Relaxed structures: I4/mmm TiAl3(001) on Fm-3m SrO(100)

1 cell of TiAl3(001) on 1 of SrO(100), with [010] along [011]; the film is strained by −4.6% and −4.6% in the plane and +1.5% along its normal. The learned potential PET-MAD placed the film on the substrate, for up to three pairs of terminations. DFT then relaxed up to 6 Å on each side of the interface, with the rest of the substrate held and the rest of the film rigid, and the same atoms of each slab alone.

The interface (9 Al, 7 O, 7 Sr and 3 Ti atoms), relaxed in r2SCAN+rVV10:
26
Lattice="3.6408 0 0 0 3.6408 0 0 0 43.2" pbc="T T F"
Sr 3.64 0 7.207
O 1.819 1.816 7.277
O 3.639 0.001 9.758
Sr 1.821 1.822 9.757
Sr 0 0 12.338
O 1.82 1.82 12.338
O 0 0 14.913
Sr 1.82 1.82 14.913
Sr 0 0 17.487
O 1.82 1.82 17.487
Sr 1.822 1.819 20.048
O 0.002 3.64 20.039
Sr 0.004 3.639 22.581
O 1.825 1.818 22.791
Ti 1.825 1.818 24.911
Al 0.005 3.638 25.497
Al 0.005 1.818 27.41
Al 1.826 3.638 27.41
Ti 0.005 3.638 29.548
Al 1.826 1.817 29.589
Al 0.005 1.818 31.726
Al 1.825 3.638 31.725
Ti 1.827 1.817 33.906
Al 0.006 3.638 33.867
Al 0.004 1.82 36.022
Al 1.825 3.64 36.022

The strained slab of I4/mmm TiAl3(001) alone (9 Al and 3 Ti atoms), relaxed in r2SCAN+rVV10:
12
Lattice="3.6408 0 0 0 3.6408 0 0 0 24" pbc="T T F"
Al 0.005 3.637 6.514
Ti 1.826 1.817 6.623
Al 0.005 1.817 8.743
Al 1.826 3.637 8.743
Al 1.826 1.817 10.911
Ti 0.005 3.637 10.948
Al 0.005 1.817 13.107
Al 1.825 3.638 13.107
Al 0.006 3.637 15.249
Ti 1.827 1.816 15.288
Al 0.003 1.819 17.404
Al 1.825 3.64 17.404

The interface (9 Al, 7 O, 7 Sr and 3 Ti atoms), relaxed in r2SCAN+rVV10:
26
Lattice="3.6408 0 0 0 3.6408 0 0 0 43.2" pbc="T T F"
Sr 3.64 0 7.101
O 1.819 1.816 7.172
O 3.639 0.001 9.652
Sr 1.821 1.822 9.651
Sr 0 0 12.232
O 1.82 1.82 12.232
O 0 0 14.807
Sr 1.82 1.82 14.807
Sr 0 0 17.381
O 1.82 1.82 17.381
Sr 1.822 1.818 19.94
O 0.002 3.638 19.949
Sr 0.004 3.636 22.501
O 1.825 1.815 22.62
Al 1.825 1.813 24.676
Al 0.005 3.633 25.492
Ti 0.006 1.812 27.393
Al 1.827 3.633 27.495
Al 1.827 1.812 29.594
Al 0.006 3.632 29.592
Ti 1.827 3.633 31.75
Al 0.006 1.812 31.8
Al 1.827 1.813 33.96
Al 0.006 3.633 33.96
Ti 0.006 1.81 36.079
Al 1.826 3.63 36.128

The strained slab of I4/mmm TiAl3(001) alone (9 Al and 3 Ti atoms), relaxed in r2SCAN+rVV10:
12
Lattice="3.6408 0 0 0 3.6408 0 0 0 24" pbc="T T F"
Al 1.833 1.814 6.63
Al 0.013 3.634 6.63
Ti 0.013 1.813 8.678
Al 1.833 3.634 8.768
Al 1.833 1.814 10.867
Al 0.012 3.634 10.867
Ti 1.832 3.634 13.025
Al 0.011 1.813 13.075
Al 1.832 1.814 15.234
Al 0.011 3.634 15.235
Ti 0.011 1.812 17.354
Al 1.831 3.632 17.403
